Relaxed structures from a DFT study of the intrinsic stacking fault on (111) in a random diamond-cubic Si0.167Ge0.833 alloy

They can include metastable forms and reference structures, such as a clean host or a free molecule. Learned potentials proposed many of the starting structures, and made any amorphous part.

The alloy (Ge120Si24), relaxed in r2SCAN:
144
Lattice="11.9517 -6.9003 0 0 13.8007 0 -1.992 1.1501 19.5535" pbc="T T T"
Ge 9.968 -1.167 0.406
Ge 1.955 -1.122 0.398
Ge 5.966 -1.147 0.421
Si 0.029 2.283 0.383
Ge 3.958 2.329 0.417
Ge 7.949 2.317 0.415
Ge 1.991 5.702 0.388
Si 5.991 5.746 0.428
Ge 9.98 5.792 0.446
Ge 0.004 9.191 0.397
Ge 3.982 9.191 0.389
Ge 7.98 9.187 0.451
Ge -0.005 2.29 2.815
Ge 5.978 -1.167 2.886
Ge 9.951 -1.167 2.871
Ge 4.02 2.324 2.894
Ge 7.93 2.331 2.886
Ge 1.997 5.748 2.857
Ge 6.03 5.738 2.864
Si 9.925 5.786 2.878
Si 7.977 9.149 2.88
Ge -0.016 9.211 2.864
Ge 3.997 9.196 2.855
Ge 1.973 12.659 2.872
Ge 9.934 -3.491 3.676
Ge 3.98 0.002 3.717
Ge 7.966 0.012 3.683
Ge 1.985 3.443 3.682
Si 5.98 3.473 3.716
Ge 9.937 3.507 3.672
Ge -0.005 6.898 3.683
Ge 4.011 6.89 3.67
Si 7.995 6.912 3.673
Ge 1.996 10.347 3.68
Ge 6.02 10.308 3.682
Ge -0.05 13.794 3.679
Ge 9.969 -3.496 6.138
Ge -0.039 0.026 6.135
Si 3.982 0.004 6.121
Ge 7.954 -0.003 6.123
Ge 2.006 3.447 6.129
Si 5.976 3.455 6.088
Ge 9.936 3.464 6.127
Ge 0.009 6.894 6.128
Ge 4.033 6.909 6.12
Ge 7.974 6.928 6.105
Ge 5.981 10.314 6.137
Ge 1.995 10.361 6.126
Ge 3.997 -2.268 6.921
Ge 7.976 -2.312 6.937
Ge 2.009 1.129 6.922
Ge 9.956 1.149 6.933
Ge 5.941 1.175 6.898
Ge 4.025 4.59 6.923
Ge 7.918 4.603 6.948
Ge 2.017 8.046 6.939
Si 5.995 8.042 6.924
Ge -0.011 11.51 6.933
Ge 0.006 4.587 6.957
Si 9.947 8.044 6.97
Ge 5.997 8.002 9.333
Si 9.955 8.049 9.341
Ge 7.984 -2.307 9.383
Ge 1.984 1.151 9.372
Ge 5.971 1.167 9.358
Ge 9.951 1.161 9.38
Ge 0.029 4.609 9.412
Ge 4 4.629 9.387
Si 7.922 4.628 9.368
Ge 2 8.014 9.388
Ge -0.018 11.506 9.377
Ge 3.991 11.494 9.373
Ge 9.906 5.773 10.143
Ge 5.985 -1.143 10.197
Ge 9.966 -1.14 10.234
Ge -0.037 2.276 10.198
Ge 3.975 2.31 10.193
Ge 7.958 2.352 10.169
Si 2.011 5.745 10.184
Si 5.991 5.741 10.168
Ge 0.004 9.197 10.187
Ge 4.008 9.176 10.181
Ge 7.99 9.172 10.163
Ge 1.989 12.65 10.195
Ge 7.958 -4.578 12.62
Si 9.968 -1.153 12.639
Ge 1.988 -1.144 12.642
Si -0.015 2.303 12.61
Ge 3.973 2.288 12.639
Ge 7.964 2.294 12.623
Ge 2.014 5.766 12.593
Ge 5.95 5.774 12.583
Ge 9.943 5.77 12.602
Ge -0.003 9.193 12.631
Ge 4.021 9.185 12.64
Ge 5.989 -1.181 12.653
Ge 9.987 -3.435 13.413
Ge -0.016 0.037 13.432
Ge 1.954 3.444 13.409
Ge 5.967 3.464 13.428
Ge 9.957 3.463 13.439
Ge -0.018 6.876 13.432
Si 3.984 6.899 13.404
Ge 7.951 6.916 13.436
Ge 1.999 10.341 13.444
Si 5.985 10.341 13.425
Ge 3.994 -0.012 13.482
Ge 8.006 -0.023 13.47
Ge 5.984 -3.432 15.831
Ge 3.978 6.903 15.809
Ge 9.967 -3.451 15.871
Si 4.003 0.001 15.883
Si 8.001 0.019 15.885
Ge 1.976 3.443 15.866
Ge 5.98 3.445 15.874
Ge 9.984 3.429 15.895
Ge -0.038 6.903 15.891
Ge 7.967 6.901 15.885
Ge 1.97 10.374 15.893
Ge -0.004 13.768 15.89
Ge 9.96 -5.749 16.74
Ge 3.991 -2.268 16.674
Ge 7.977 -2.265 16.673
Ge 2.024 1.124 16.677
Ge 5.991 1.119 16.662
Si 9.935 1.14 16.672
Ge -0.006 4.595 16.744
Ge 3.977 4.607 16.673
Ge 7.975 4.596 16.702
Ge 1.987 8.049 16.682
Ge 5.963 8.061 16.682
Si -0.008 11.491 16.682
Ge 4 -2.302 19.145
Ge 8.003 -2.335 19.149
Ge 5.976 1.148 19.139
Ge 9.964 1.135 19.099
Ge 1.984 1.165 19.146
Ge 3.965 4.644 19.143
Ge -0.006 11.513 19.105
Si 9.951 -5.709 19.17
Si -0.031 4.568 19.17
Ge 7.969 4.623 19.166
Ge 2.026 8.008 19.155
Ge 5.949 8.035 19.157

The alloy (Ge120Si24), relaxed in r2SCAN:
144
Lattice="11.9517 -6.9003 0 0 13.8007 0 0 -2.3001 19.5538" pbc="T T T"
Ge 7.972 -4.598 0.414
Si 1.961 -1.138 0.384
Ge 5.973 -1.131 0.431
Ge 9.95 -1.14 0.417
Ge 0.035 2.269 0.389
Ge 3.961 2.31 0.397
Si 7.971 2.296 0.422
Ge 11.945 2.301 0.443
Ge 1.981 5.711 0.391
Ge 5.99 5.743 0.406
Ge 10 5.758 0.445
Ge 3.971 9.214 0.403
Ge 1.979 -1.158 2.813
Ge 7.969 -4.616 2.881
Ge 11.943 -4.621 2.862
Ge 6.017 -1.125 2.903
Ge 9.926 -1.117 2.887
Ge 3.988 2.305 2.864
Ge 8.019 2.287 2.861
Si 11.916 2.326 2.875
Ge 5.991 5.746 2.866
Si 9.971 5.703 2.877
Ge 1.967 5.761 2.862
Ge 3.967 9.212 2.874
Ge 11.924 -6.939 3.683
Ge 5.974 -3.448 3.721
Ge 9.958 -3.439 3.676
Ge 3.975 -0.006 3.674
Si 7.976 0.025 3.719
Ge 11.927 0.055 3.682
Ge 1.982 3.448 3.686
Ge 6.004 3.44 3.677
Si 9.988 3.461 3.664
Ge 3.984 6.896 3.676
Ge 8.014 6.86 3.683
Ge 1.939 10.343 3.671
Ge 9.946 -3.452 6.119
Si 5.974 -3.446 6.123
Ge 0.007 -0.042 6.143
Ge 3.996 0 6.123
Si 7.968 0.008 6.09
Ge 11.926 0.015 6.135
Ge 1.998 3.445 6.13
Ge 6.025 3.46 6.125
Ge 9.965 3.48 6.099
Ge 3.984 6.911 6.124
Ge 7.974 6.866 6.137
Ge 1.95 10.378 6.129
Ge 9.966 -5.758 6.94
Ge 3.998 -2.318 6.917
Ge 7.934 -2.273 6.897
Ge 11.946 -2.3 6.935
Ge 6.014 1.142 6.924
Ge 9.909 1.158 6.95
Ge 4.006 4.598 6.94
Si 7.987 4.595 6.924
Ge 1.98 8.064 6.932
Ge 5.987 8.082 6.921
Ge 1.997 1.14 6.959
Si 11.936 4.597 6.968
Ge 7.989 4.554 9.334
Si 11.946 4.599 9.34
Ge 9.975 -5.756 9.386
Ge 3.975 -2.298 9.367
Ge 7.964 -2.282 9.356
Ge 11.943 -2.29 9.381
Ge 2.022 1.16 9.414
Ge 5.99 1.179 9.387
Si 9.913 1.18 9.369
Ge 3.992 4.564 9.39
Ge 5.983 8.042 9.373
Ge 1.975 8.058 9.375
Ge 11.9 2.321 10.141
Ge 7.977 -4.594 10.197
Ge 1.956 -1.175 10.198
Ge 5.967 -1.143 10.189
Ge 9.952 -1.098 10.167
Ge 0.007 2.308 10.236
Si 4.004 2.294 10.189
Si 7.982 2.292 10.168
Ge 1.996 5.747 10.185
Ge 6 5.724 10.186
Ge 9.983 5.721 10.166
Ge 3.984 9.199 10.191
Si 1.978 -1.151 12.612
Ge 5.967 -1.165 12.634
Ge 9.96 -1.157 12.619
Si 0.008 2.293 12.641
Ge 4.007 2.312 12.6
Ge 7.942 2.322 12.583
Ge 11.938 2.316 12.598
Ge 1.99 5.742 12.628
Ge 6.013 5.73 12.647
Ge 9.951 5.768 12.624
Ge 3.984 9.206 12.637
Ge 7.983 -4.631 12.654
Ge 0.028 0.012 13.419
Ge 3.948 -0.012 13.413
Ge 7.962 0.012 13.417
Ge 1.972 3.427 13.428
Si 5.976 3.445 13.417
Ge 9.946 3.459 13.435
Ge 0 6.912 13.44
Ge 3.989 6.894 13.442
Si 7.977 6.891 13.426
Ge 1.98 10.383 13.426
Ge 5.987 -3.462 13.482
Ge 9.999 -3.471 13.469
Ge 5.97 3.448 15.827
Ge 7.975 6.922 15.831
Si 5.995 -3.446 15.884
Si 9.994 -3.424 15.884
Ge 0.008 -0.004 15.88
Ge 3.972 -0.013 15.871
Ge 7.976 -0.008 15.858
Ge 9.964 3.443 15.883
Ge 1.949 3.457 15.885
Ge 0.024 6.88 15.898
Ge 3.956 6.931 15.891
Ge 1.989 10.312 15.882
Ge 9.969 -5.705 16.667
Ge 4.011 -2.334 16.683
Ge 7.983 -2.326 16.66
Si 11.925 -2.304 16.681
Ge 5.98 1.141 16.68
Ge 9.965 1.136 16.704
Ge 1.99 1.15 16.733
Ge 3.97 4.608 16.672
Ge 7.966 4.612 16.675
Si 1.978 8.043 16.694
Ge 5.977 8.087 16.671
Ge 0.006 11.49 16.737
Ge 9.974 -5.752 19.14
Ge 7.963 -2.265 19.137
Ge 11.947 -2.3 19.114
Ge 3.981 4.591 19.138
Ge 7.988 4.599 19.145
Ge 1.97 8.089 19.124
Ge 5.981 8.065 19.142
Ge 3.944 -2.315 19.156
Si 1.992 1.137 19.154
Ge 6 1.126 19.154
Ge 9.931 1.138 19.171
Si 0.025 11.481 19.167

The alloy (Ge120Si24), relaxed in r2SCAN:
144
Lattice="11.9517 -6.9003 0 0 13.8007 0 1.992 1.1501 19.5538" pbc="T T T"
Ge 11.987 -4.636 0.435
Ge 9.961 -1.157 0.414
Ge 5.963 -1.13 0.42
Si 3.954 2.317 0.393
Ge 7.968 2.315 0.421
Ge 11.945 2.302 0.405
Ge 1.99 5.697 0.39
Ge 5.991 5.745 0.409
Si 10.001 5.77 0.415
Ge 3.973 9.203 0.397
Ge 7.981 9.196 0.399
Ge 1.947 12.677 0.438
Ge 3.971 2.296 2.82
Si 11.963 -4.655 2.872
Ge 9.963 -1.167 2.881
Ge 5.962 -1.139 2.886
Ge 8.006 2.321 2.896
Ge 11.92 2.327 2.878
Ge 1.978 5.729 2.861
Ge 10.017 5.743 2.857
Ge 5.987 5.754 2.871
Ge 3.961 9.219 2.865
Ge 7.984 9.197 2.862
Si 1.948 12.681 2.873
Ge 10.008 -3.492 3.679
Ge 3.928 -0.007 3.67
Ge 7.97 0.001 3.724
Ge 11.95 0.011 3.68
Ge 1.961 3.41 3.682
Ge 5.969 3.443 3.678
Si 9.968 3.474 3.707
Ge 3.974 6.9 3.676
Ge 8.001 6.893 3.678
Si 11.978 6.913 3.676
Ge 5.979 10.346 3.683
Ge 1.965 10.408 3.678
Ge 9.966 -3.486 6.135
Ge 3.939 0.025 6.129
Si 7.967 0.003 6.126
Ge 11.936 -0.003 6.121
Ge 1.996 3.406 6.142
Ge 5.989 3.447 6.125
Si 9.96 3.456 6.082
Ge 3.988 6.894 6.123
Ge 8.018 6.91 6.126
Ge 11.956 6.93 6.107
Ge 1.964 10.365 6.132
Ge 5.976 10.359 6.128
Ge 7.979 -2.271 6.922
Ge 11.956 -2.31 6.94
Ge 5.988 1.128 6.917
Ge 9.924 1.177 6.898
Ge 8.007 4.589 6.921
Ge 1.984 8.049 6.934
Ge 5.996 8.044 6.938
Si 9.978 8.044 6.928
Ge 3.969 11.51 6.932
Si 1.975 1.144 6.971
Ge 3.987 4.588 6.955
Ge 11.897 4.605 6.95
Si 1.986 1.148 9.341
Ge 9.98 8.003 9.336
Ge 7.975 -2.309 9.375
Ge 11.966 -2.306 9.385
Ge 5.966 1.151 9.368
Ge 9.956 1.168 9.357
Ge 4.013 4.609 9.411
Ge 7.983 4.628 9.385
Si 11.904 4.628 9.37
Ge 5.983 8.013 9.388
Ge 1.982 8.06 9.381
Ge 3.966 11.506 9.375
Ge 1.941 12.672 10.141
Ge 11.976 -4.627 10.164
Ge 5.975 -1.15 10.192
Ge 9.969 -1.142 10.199
Ge 3.948 2.276 10.196
Ge 7.96 2.309 10.189
Ge 11.944 2.353 10.17
Si 5.997 5.744 10.186
Si 9.974 5.742 10.169
Ge 1.999 5.759 10.234
Ge 3.988 9.197 10.186
Ge 7.992 9.175 10.186
Ge 11.945 -4.576 12.621
Ge 5.976 -1.142 12.638
Si 3.971 2.302 12.609
Ge 7.96 2.289 12.635
Ge 11.952 2.295 12.624
Si 2.002 5.745 12.639
Ge 6.001 5.765 12.597
Ge 9.935 5.774 12.584
Ge 3.983 9.192 12.63
Ge 8.007 9.183 12.647
Ge 1.981 12.668 12.599
Ge 9.975 -1.179 12.657
Si 9.971 -3.458 13.429
Ge 3.971 0.037 13.43
Ge 5.939 3.441 13.407
Ge 2.022 3.464 13.416
Ge 9.953 3.464 13.426
Ge 3.966 6.875 13.431
Si 7.97 6.897 13.416
Ge 11.939 6.914 13.426
Ge 5.982 10.345 13.44
Ge 1.993 10.363 13.441
Ge 7.978 -0.009 13.484
Ge 11.992 -0.022 13.468
Ge 9.969 -3.43 15.836
Ge 7.963 6.899 15.826
Ge 3.979 -0.034 15.889
Si 7.983 0.005 15.887
Si 11.987 0.022 15.881
Ge 2.003 3.445 15.876
Ge 5.959 3.438 15.862
Ge 9.964 3.442 15.871
Ge 3.942 6.901 15.89
Ge 11.957 6.899 15.87
Ge 2.018 10.33 15.898
Ge 5.947 10.381 15.888
Ge 7.968 -2.265 16.668
Ge 11.968 -2.26 16.669
Ge 1.992 1.145 16.741
Ge 6 1.124 16.687
Ge 9.976 1.117 16.661
Ge 3.982 4.593 16.745
Ge 7.96 4.593 16.68
Ge 11.959 4.597 16.694
Si 1.966 8.042 16.677
Ge 5.962 8.057 16.672
Ge 9.96 8.057 16.679
Si 3.973 11.496 16.691
Ge 7.971 -2.291 19.137
Ge 11.979 -2.311 19.141
Ge 9.963 1.155 19.137
Ge 1.991 8.039 19.108
Ge 5.978 8.036 19.138
Ge 3.973 11.521 19.119
Si 1.966 1.141 19.172
Ge 5.95 1.189 19.161
Si 3.999 4.56 19.172
Ge 7.928 4.583 19.153
Ge 11.951 4.648 19.157
Ge 10.003 8.027 19.152

The alloy (Ge120Si24), relaxed in r2SCAN:
144
Lattice="11.9517 -6.9003 0 0 13.8007 0 0 -2.3001 19.5541" pbc="T T T"
Ge 9.995 -5.776 0.416
Ge 3.975 -2.294 0.386
Ge 7.977 -2.294 0.409
Si 1.963 1.16 0.364
Ge 5.98 1.153 0.392
Ge 9.954 1.16 0.403
Ge 0.035 4.578 0.369
Ge 3.956 4.565 0.378
Si 7.969 4.6 0.389
Ge 11.946 4.645 0.417
Ge 5.982 8.042 0.39
Ge 1.98 8.056 0.368
Si 9.967 -5.761 2.848
Ge 11.95 -2.304 2.837
Ge 1.973 1.134 2.797
Ge 3.993 4.589 2.844
Ge 8.02 4.592 2.815
Si 11.909 4.592 2.849
Ge 1.971 8.06 2.84
Ge 3.961 -2.306 2.855
Ge 7.971 -2.262 2.88
Ge 6.017 1.13 2.864
Ge 9.929 1.178 2.881
Ge 5.992 8.058 2.856
Ge 9.961 -3.488 3.648
Ge 11.921 -6.93 3.654
Ge 5.97 -3.437 3.706
Ge 3.983 0.007 3.656
Si 7.981 0.012 3.71
Ge 11.93 0.001 3.675
Ge 1.992 3.434 3.661
Ge 6.014 3.453 3.661
Si 9.987 3.469 3.658
Ge 3.982 6.906 3.66
Ge 8.008 6.904 3.657
Ge 1.931 10.376 3.663
Ge 9.946 -3.461 6.114
Si 5.972 -3.444 6.128
Ge 0.005 -0.039 6.137
Ge 4 0.003 6.124
Si 7.967 0.002 6.099
Ge 11.926 0.001 6.142
Ge 1.999 3.437 6.125
Ge 6.027 3.466 6.127
Ge 9.964 3.484 6.106
Ge 3.982 6.912 6.126
Ge 7.973 6.873 6.132
Ge 1.948 10.375 6.137
Ge 9.965 -5.761 6.949
Ge 3.997 -2.317 6.925
Ge 7.935 -2.279 6.906
Ge 11.945 -2.313 6.942
Ge 6.016 1.144 6.931
Ge 4.003 4.596 6.942
Si 7.986 4.601 6.927
Ge 1.976 8.058 6.939
Ge 5.984 8.084 6.926
Ge 1.998 1.135 6.963
Ge 9.909 1.155 6.955
Si 11.936 4.599 6.972
Ge 7.988 4.558 9.338
Si 11.946 4.603 9.345
Ge 9.975 -5.758 9.393
Ge 3.975 -2.295 9.375
Ge 7.966 -2.285 9.364
Ge 11.941 -2.295 9.387
Ge 2.022 1.159 9.418
Ge 5.992 1.182 9.394
Si 9.914 1.181 9.374
Ge 3.99 4.565 9.392
Ge 5.981 8.044 9.378
Ge 1.973 8.058 9.382
Ge 11.9 2.326 10.146
Ge 7.976 -4.594 10.205
Ge 1.955 -1.172 10.206
Ge 5.969 -1.139 10.194
Ge 9.953 -1.096 10.173
Ge 0.007 2.307 10.242
Si 4.003 2.297 10.192
Si 7.984 2.296 10.173
Ge 1.994 5.747 10.19
Ge 5.998 5.727 10.188
Ge 9.983 5.723 10.172
Ge 3.982 9.203 10.196
Ge 5.968 -1.162 12.639
Ge 9.959 -1.156 12.625
Si 1.979 -1.147 12.619
Si 0.01 2.293 12.646
Ge 4.006 2.316 12.603
Ge 7.944 2.326 12.589
Ge 11.938 2.32 12.604
Ge 1.989 5.741 12.634
Ge 6.012 5.734 12.648
Ge 9.951 5.772 12.629
Ge 3.981 9.208 12.642
Ge 7.981 -4.632 12.661
Ge 0.027 0.012 13.426
Ge 3.95 -0.008 13.416
Ge 7.962 0.013 13.426
Ge 1.972 3.424 13.439
Si 5.977 3.448 13.417
Ge 9.947 3.463 13.442
Ge 0 6.912 13.444
Ge 3.989 6.894 13.447
Si 7.977 6.889 13.432
Ge 1.979 10.386 13.436
Ge 5.985 -3.462 13.486
Ge 10 -3.475 13.47
Ge 5.971 3.448 15.826
Ge 7.973 6.915 15.838
Si 5.991 -3.449 15.888
Si 9.993 -3.434 15.883
Ge 0.008 -0.005 15.887
Ge 3.973 -0.01 15.873
Ge 7.975 -0.01 15.87
Ge 9.965 3.447 15.889
Ge 1.949 3.451 15.898
Ge 0.023 6.877 15.901
Ge 3.955 6.928 15.897
Ge 1.989 10.316 15.893
Ge 9.965 -5.714 16.675
Ge 4.013 -2.326 16.685
Ge 7.986 -2.336 16.654
Si 11.921 -2.31 16.679
Ge 1.991 1.143 16.741
Ge 5.979 1.148 16.681
Ge 9.968 1.14 16.7
Ge 3.971 4.605 16.675
Ge 7.963 4.607 16.684
Si 1.977 8.044 16.691
Ge 5.977 8.083 16.672
Ge 0.006 11.496 16.746
Ge 9.967 -5.765 19.131
Ge 3.951 -2.273 19.139
Ge 7.97 -2.301 19.108
Ge 11.943 -2.309 19.09
Si 1.992 1.103 19.146
Ge 6.002 1.169 19.137
Ge 9.939 1.182 19.145
Ge 3.98 4.583 19.123
Ge 7.983 4.568 19.14
Ge 1.974 8.066 19.098
Ge 5.983 8.056 19.124
Si 0.028 11.522 19.159

The alloy (Ge120Si24), relaxed in r2SCAN:
144
Lattice="11.9517 -6.9003 0 0 13.8007 0 1.992 1.1501 19.5543" pbc="T T T"
Ge 7.983 -2.303 0.398
Ge 11.987 -2.325 0.373
Si 1.956 1.161 0.368
Ge 5.971 1.154 0.388
Ge 9.96 1.166 0.397
Ge 3.953 4.563 0.381
Si 7.969 4.599 0.398
Ge 11.945 4.656 0.436
Ge 5.983 8.037 0.383
Ge 10.003 8.023 0.416
Ge 1.984 8.059 0.363
Ge 3.973 11.511 0.384
Ge 11.952 -2.311 2.844
Ge 1.933 1.121 2.804
Ge 3.98 4.588 2.847
Ge 8.019 4.591 2.827
Ge 5.997 8.045 2.846
Ge 1.98 8.068 2.833
Ge 7.983 -2.307 2.862
Ge 5.972 1.146 2.856
Ge 9.964 1.203 2.87
Si 11.912 4.638 2.88
Si 10.005 8.02 2.85
Ge 3.959 11.501 2.851
Ge 8.025 6.911 3.647
Ge 9.973 -3.51 3.662
Ge 3.95 0.01 3.662
Ge 7.979 0.007 3.706
Ge 11.947 -0.001 3.659
Ge 1.987 3.421 3.678
Ge 6.001 3.461 3.662
Si 9.994 3.485 3.68
Ge 3.983 6.904 3.658
Si 11.924 6.885 3.658
Ge 1.931 10.383 3.663
Ge 5.968 10.353 3.668
Ge 9.962 -3.488 6.137
Ge 3.942 0.025 6.136
Si 7.967 0.005 6.127
Ge 11.935 -0.005 6.12
Ge 6.002 3.453 6.128
Si 9.961 3.456 6.08
Ge 3.989 6.895 6.123
Ge 8.02 6.912 6.119
Ge 11.951 6.928 6.108
Ge 1.958 10.358 6.135
Ge 5.974 10.362 6.131
Ge 1.998 3.405 6.152
Ge 7.978 -2.268 6.928
Ge 11.954 -2.312 6.944
Ge 5.992 1.132 6.925
Ge 9.925 1.178 6.904
Ge 8.015 4.595 6.93
Ge 1.984 8.045 6.941
Ge 5.998 8.045 6.941
Si 9.976 8.045 6.935
Ge 3.965 11.508 6.936
Si 1.974 1.142 6.972
Ge 3.994 4.589 6.959
Ge 11.895 4.603 6.959
Si 1.984 1.146 9.345
Ge 9.978 8.003 9.344
Ge 7.973 -2.309 9.38
Ge 11.963 -2.308 9.39
Ge 5.967 1.152 9.375
Ge 9.955 1.167 9.363
Ge 4.015 4.609 9.415
Ge 7.986 4.63 9.393
Si 11.903 4.628 9.377
Ge 5.983 8.013 9.391
Ge 1.981 8.058 9.387
Ge 3.962 11.505 9.38
Ge 1.936 12.67 10.148
Ge 11.973 -4.63 10.17
Ge 5.971 -1.152 10.195
Ge 9.966 -1.144 10.204
Ge 3.945 2.275 10.201
Ge 7.959 2.309 10.195
Ge 11.942 2.351 10.176
Si 5.996 5.744 10.191
Si 9.975 5.742 10.178
Ge 1.997 5.756 10.237
Ge 3.986 9.194 10.19
Ge 7.988 9.174 10.191
Ge 11.943 -4.579 12.627
Ge 5.973 -1.144 12.641
Si 3.97 2.302 12.615
Ge 7.96 2.289 12.641
Ge 11.95 2.293 12.628
Si 2.001 5.743 12.642
Ge 5.999 5.765 12.601
Ge 9.936 5.774 12.593
Ge 3.98 9.191 12.635
Ge 1.977 12.667 12.605
Ge 9.972 -1.182 12.661
Ge 8.002 9.183 12.651
Si 9.969 -3.461 13.432
Ge 3.971 0.036 13.432
Ge 5.942 3.443 13.415
Ge 2.021 3.464 13.422
Ge 9.955 3.464 13.432
Ge 3.965 6.875 13.436
Si 7.97 6.899 13.417
Ge 11.94 6.915 13.44
Ge 5.979 10.345 13.45
Ge 1.991 10.362 13.447
Ge 7.977 -0.01 13.487
Ge 11.992 -0.024 13.471
Ge 9.967 -3.433 15.839
Ge 7.965 6.902 15.826
Ge 3.982 -0.031 15.889
Si 7.984 0.004 15.889
Si 11.986 0.017 15.885
Ge 2.004 3.447 15.881
Ge 5.967 3.444 15.872
Ge 9.97 3.443 15.876
Ge 3.942 6.902 15.896
Ge 11.96 6.901 15.886
Ge 2.017 10.329 15.904
Ge 5.945 10.381 15.9
Ge 7.968 -2.267 16.671
Ge 11.962 -2.265 16.67
Ge 2 1.146 16.74
Ge 6.003 1.127 16.682
Ge 9.978 1.116 16.66
Ge 3.984 4.594 16.741
Ge 7.972 4.602 16.683
Ge 11.962 4.596 16.703
Si 1.963 8.041 16.679
Ge 5.963 8.055 16.672
Ge 9.958 8.058 16.685
Si 3.967 11.5 16.695
Ge 7.973 -2.296 19.122
Ge 11.965 -2.319 19.125
Ge 9.962 1.149 19.117
Ge 5.936 1.18 19.135
Si 3.983 4.552 19.147
Ge 7.993 4.621 19.138
Ge 11.935 4.638 19.15
Ge 1.986 8.041 19.09
Ge 5.971 8.03 19.119
Ge 9.98 8.016 19.143
Ge 3.962 11.522 19.103
Si 2.022 1.172 19.152

The alloy (Ge120Si24), relaxed in r2SCAN:
144
Lattice="11.9517 -6.9003 0 0 13.8007 0 -1.992 1.1501 19.5533" pbc="T T T"
Ge 3.979 -2.287 0.384
Ge 7.981 -2.306 0.397
Si 1.962 1.162 0.375
Ge 5.968 1.169 0.397
Ge 9.964 1.158 0.38
Ge 0.032 4.572 0.369
Ge 3.961 4.562 0.395
Si 7.952 4.608 0.408
Ge 5.988 8.037 0.39
Ge 9.985 8.021 0.416
Ge 1.987 8.055 0.361
Ge 0 11.552 0.421
Ge 1.966 1.139 2.811
Ge 9.967 1.161 2.844
Ge -0.001 4.58 2.838
Ge 7.942 4.634 2.845
Si 9.928 8.016 2.85
Ge 1.995 8.053 2.831
Ge 3.978 -2.297 2.852
Ge 7.974 -2.31 2.861
Ge 5.975 1.199 2.871
Ge 4.018 4.577 2.867
Ge 6.024 8.033 2.856
Si -0.014 11.516 2.851
Ge 9.969 3.482 3.649
Ge 9.963 -3.512 3.667
Ge 3.974 0.015 3.688
Ge 7.971 0.008 3.665
Ge 2 3.439 3.668
Si 5.995 3.472 3.699
Ge 0.003 6.889 3.661
Ge 4.005 6.901 3.661
Si 7.999 6.912 3.665
Ge 5.974 10.34 3.679
Ge 1.952 10.373 3.651
Ge -0.049 13.789 3.651
Ge 9.968 -3.498 6.145
Ge -0.037 0.02 6.13
Si 3.977 0.009 6.116
Ge 7.952 -0.001 6.124
Ge 2.012 3.443 6.132
Si 5.978 3.455 6.091
Ge 9.937 3.46 6.125
Ge 0.009 6.89 6.125
Ge 4.029 6.913 6.128
Ge 7.974 6.93 6.111
Ge 5.972 10.322 6.147
Ge 1.986 10.364 6.12
Ge 3.986 -2.262 6.926
Ge 7.973 -2.31 6.943
Ge 2.006 1.127 6.929
Ge 9.956 1.146 6.938
Ge 5.937 1.175 6.904
Ge 4.027 4.591 6.931
Ge 2.01 8.049 6.943
Si 5.992 8.046 6.929
Ge -0.015 11.509 6.942
Ge 0.009 4.585 6.962
Ge 7.92 4.602 6.953
Si 9.949 8.042 6.974
Ge 5.998 8.004 9.339
Si 9.958 8.047 9.346
Ge 7.984 -2.308 9.389
Ge 1.984 1.149 9.379
Ge 5.972 1.165 9.363
Ge 9.952 1.159 9.385
Ge 0.032 4.607 9.416
Ge 4.002 4.629 9.393
Si 7.925 4.627 9.373
Ge 1.998 8.016 9.393
Ge -0.019 11.506 9.385
Ge 3.986 11.495 9.378
Ge 9.909 5.771 10.15
Ge 5.985 -1.146 10.201
Ge 9.969 -1.143 10.238
Ge -0.034 2.275 10.205
Ge 3.977 2.308 10.196
Ge 7.962 2.35 10.172
Si 2.014 5.745 10.188
Si 5.995 5.741 10.173
Ge 0.004 9.196 10.195
Ge 4.008 9.176 10.186
Ge 7.994 9.17 10.168
Ge 1.989 12.649 10.202
Ge 7.961 -4.579 12.626
Si 9.969 -1.157 12.643
Ge 1.988 -1.145 12.647
Si -0.012 2.302 12.617
Ge 3.976 2.288 12.642
Ge 7.967 2.293 12.626
Ge 2.016 5.765 12.598
Ge 5.954 5.774 12.589
Ge 9.946 5.768 12.607
Ge -0.004 9.191 12.639
Ge 4.02 9.184 12.645
Ge 5.989 -1.183 12.658
Ge 9.988 -3.436 13.423
Ge -0.015 0.037 13.438
Ge 1.957 3.444 13.415
Ge 5.97 3.464 13.43
Ge -0.019 6.874 13.436
Si 3.985 6.899 13.41
Ge 7.956 6.915 13.441
Ge 1.996 10.343 13.449
Si 5.985 10.339 13.429
Ge 3.992 -0.012 13.487
Ge 8.006 -0.024 13.47
Ge 9.956 3.463 13.45
Ge 5.979 -3.433 15.835
Ge 3.977 6.902 15.818
Ge 9.97 -3.452 15.884
Si 3.997 0.002 15.889
Si 7.997 0.018 15.885
Ge 1.98 3.444 15.871
Ge 5.983 3.443 15.875
Ge 9.978 3.431 15.909
Ge -0.041 6.901 15.895
Ge 7.974 6.902 15.888
Ge 1.96 10.377 15.898
Ge -0.006 13.771 15.895
Ge 9.965 -5.75 16.748
Ge 3.982 -2.269 16.67
Ge 7.974 -2.265 16.668
Ge 2.02 1.128 16.684
Ge 5.988 1.116 16.662
Si 9.931 1.139 16.672
Ge 0.001 4.595 16.746
Ge 3.986 4.603 16.675
Ge 7.971 4.599 16.711
Ge 1.98 8.052 16.676
Ge 5.97 8.057 16.676
Si -0.015 11.497 16.692
Ge 3.99 -2.299 19.12
Ge 7.978 -2.321 19.121
Ge 5.971 1.149 19.12
Ge 9.959 1.136 19.08
Ge 1.957 1.183 19.137
Ge 4.008 4.625 19.127
Ge 1.993 8.028 19.125
Ge 5.989 8.016 19.129
Ge -0.014 11.518 19.098
Si 9.987 -5.724 19.162
Si 0.004 4.554 19.154
Ge 7.941 4.641 19.162
